Relaxed crystal structures

Ca2MnGaO5 (Pnma), relaxed in r2SCAN:
{"group": "Pnma", "cell": {"a": 5.31, "b": 14.943, "c": 5.537}, "sites": [["Ca", "8d", 0.016, 0.109, 0.4742], ["Mn", "4a", 0, 0, 0], ["Ga", "4c", 0.0469, 0.25, 0.9331], ["O", "4c", 0.3996, 0.25, 0.8772], ["O", "8d", 0.0321, 0.6433, 0.9287], ["O", "8d", 0.2402, 0.5137, 0.2615]]}

CaHoFe2O6 (Pmn21), relaxed in r2SCAN:
{"group": "Pmn2_1", "cell": {"a": 7.429, "b": 5.57, "c": 5.25}, "sites": [["Ca", "2a", 0, 0.1914, 0], ["Ho", "2a", 0, 0.6726, 0.4684], ["Fe", "4b", 0.2484, 0.7579, 0.9852], ["O", "2a", 0, 0.2712, 0.5659], ["O", "2a", 0, 0.7769, 0.8806], ["O", "4b", 0.1992, 0.9338, 0.2891], ["O", "4b", 0.2057, 0.4496, 0.2017]]}

Ca2NiGaO5 (Ima2), relaxed in r2SCAN:
{"group": "Ima2", "cell": {"a": 14.522, "b": 5.56, "c": 5.239}, "sites": [["Ca", "8c", 0.1056, 0.0299, 0], ["Ni", "4a", 0, 0, 0.4879], ["Ga", "4b", 0.25, 0.5732, 0.0406], ["O", "4b", 0.25, 0.619, 0.3974], ["O", "8c", 0.0169, 0.7448, 0.2421], ["O", "8c", 0.1404, 0.0691, 0.4626]]}
